Relaxed crystal structures

TiPd2Al3 (P4/mmm), relaxed in r2SCAN:
{"group": "P4/mmm", "cell": {"a": 2.989, "c": 9.983}, "sites": [["Ti", "1a", 0, 0, 0], ["Pd", "2g", 0, 0, 0.3444], ["Al", "1d", 0.5, 0.5, 0.5], ["Al", "2h", 0.5, 0.5, 0.1862]]}

ZrMo2Al4 (I4/mmm), relaxed in r2SCAN:
{"group": "I4/mmm", "cell": {"a": 6.599, "c": 5.271}, "sites": [["Zr", "2a", 0, 0, 0], ["Mo", "4d", 0, 0.5, 0.25], ["Al", "8h", 0.3042, 0.3042, 0]]}

Cu6ZnAl3 (P21/m), relaxed in r2SCAN:
{"group": "P2_1/m", "cell": {"a": 6.961, "b": 4.207, "c": 9.162, "beta": 111.41}, "sites": [["Cu", "2e", 0.0047, 0.25, 0.171], ["Cu", "2e", 0.0099, 0.25, 0.6734], ["Cu", "2e", 0.2092, 0.25, 0.4727], ["Cu", "2e", 0.4051, 0.25, 0.2724], ["Cu", "2e", 0.6065, 0.25, 0.0728], ["Cu", "2e", 0.809, 0.25, 0.8685], ["Zn", "2e", 0.6153, 0.25, 0.5737], ["Al", "2e", 0.2015, 0.25, 0.9773], ["Al", "2e", 0.4203, 0.25, 0.7772], ["Al", "2e", 0.8212, 0.25, 0.3747]]}

Cu6ZnAl3 (P3m1), relaxed in r2SCAN:
{"group": "P3m1", "cell": {"a": 4.049, "c": 9.935}, "sites": [["Cu", "1a", 0, 0, 0], ["Cu", "1a", 0, 0, 0.506], ["Al", "1b", "1/3", "2/3", 0.0855], ["Cu", "1b", "1/3", "2/3", 0.3305], ["Al", "1b", "1/3", "2/3", 0.5877], ["Cu", "1b", "1/3", "2/3", 0.8316], ["Cu", "1c", "2/3", "1/3", 0.182], ["Al", "1c", "2/3", "1/3", 0.4259], ["Cu", "1c", "2/3", "1/3", 0.6831], ["Zn", "1c", "2/3", "1/3", 0.927]]}

Cu4ZnAl5 (P-3m1), relaxed in r2SCAN:
{"group": "P-3m1", "cell": {"a": 4.108, "c": 9.887}, "sites": [["Cu", "2d", "1/3", "2/3", 0.0764], ["Cu", "2d", "1/3", "2/3", 0.5777], ["Zn", "1a", 0, 0, 0], ["Al", "1b", 0, 0, 0.5], ["Al", "2d", "1/3", "2/3", 0.3219], ["Al", "2d", "1/3", "2/3", 0.8265]]}

PrRhAl (Pnma), relaxed in r2SCAN:
{"group": "Pnma", "cell": {"a": 7.071, "b": 4.294, "c": 8.157}, "sites": [["Pr", "4c", 0.0384, 0.25, 0.181], ["Rh", "4c", 0.2736, 0.25, 0.885], ["Al", "4c", 0.1314, 0.25, 0.5592]]}
